Relaxed point defects in GeHf3As4O18 (Cm)

Each is one defect in a periodic cell, named by the atoms that it adds and removes. Nearby atoms may have rearranged, and its site needn't be the most stable one. Unless it was free, the lattice is the bulk crystal's, which may come from another functional.

One O vacancy (As12Ge3Hf9O53), relaxed in r2SCAN:
77
Lattice="-6.8728 0 7.4424 -13.7917 0 0.0148 20.6875 -10.1173 -0.0221" pbc="T T T"
O 10.579 -10.069 0.155
O 3.729 -6.688 0.178
O -3.147 -3.262 0.188
As 8.906 -10.076 0.342
As 2.058 -6.728 0.331
As -4.815 -3.346 0.349
O 13.078 -10.046 0.899
O 6.24 -6.485 0.898
O -0.66 -3.37 0.944
Hf 15.345 -10.062 0.972
Hf 8.412 -6.649 1.039
Hf 1.622 -3.315 1.006
O -5.423 -1.949 1.022
O 8.35 -8.692 1.064
O 1.508 -5.339 1.069
O 1.572 -8.04 1.244
O 1.485 -1.28 1.219
O -5.285 -4.62 1.296
O -8.185 -3.185 1.319
O 12.479 -6.814 1.353
O 5.506 -10 1.547
As 12.566 -10.1 2.532
O 9.943 -6.775 2.49
O 3.058 -3.314 2.484
O -3.883 -0.1 2.506
As 5.612 -6.678 2.563
As -1.154 -3.527 2.552
O 14.229 -10.094 3.015
Ge -2.102 -6.818 3.035
O 7.394 -6.625 3.002
O 5.026 -5.128 3.038
Ge -8.95 -3.319 3.003
O 11.768 -8.754 3.1
O -2.002 -4.851 3.055
O 0.46 -3.407 3.09
O -2.066 -2.218 3.116
O -8.919 -1.34 3.091
Ge -2.181 -0.434 3.078
O 6.311 -10.113 4.22
O 8.806 -8.8 4.177
O 2.027 -5.427 4.21
Hf 15.783 -10.109 4.348
O -0.48 -6.767 4.254
Hf 8.93 -6.747 4.327
O -7.36 -3.237 4.306
O -4.86 -2.034 4.28
O 2.017 -8.082 4.37
Hf 2.1 -3.389 4.367
O -11.899 -1.366 4.398
O -4.89 -4.71 4.46
As 7.972 -10.102 4.713
As 1.165 -6.721 4.748
O -16.666 -0.035 4.741
O -2.828 -6.783 4.76
O -9.706 -3.276 4.766
As -5.721 -3.335 4.795
Hf 5.355 -10.035 6.347
O 5.37 -8.005 6.347
O -5.502 -6.872 6.251
O -1.475 -4.621 6.347
O -12.356 -3.517 6.26
O -19.32 -0.063 6.263
O 7.566 -9.995 6.375
Hf -1.478 -6.659 6.381
O 0.734 -6.641 6.395
Hf -8.379 -3.295 6.355
O -6.165 -3.267 6.447
O -15.192 -1.947 6.359
O -8.29 -5.326 6.48
O -1.334 -8.701 6.588
O -8.287 -1.263 6.585
O 10.141 -9.999 7.225
As 4.886 -6.673 7.242
O 3.215 -6.597 7.227
As -1.96 -3.27 7.196
O -3.645 -3.236 7.203
As 11.818 -10.028 7.335
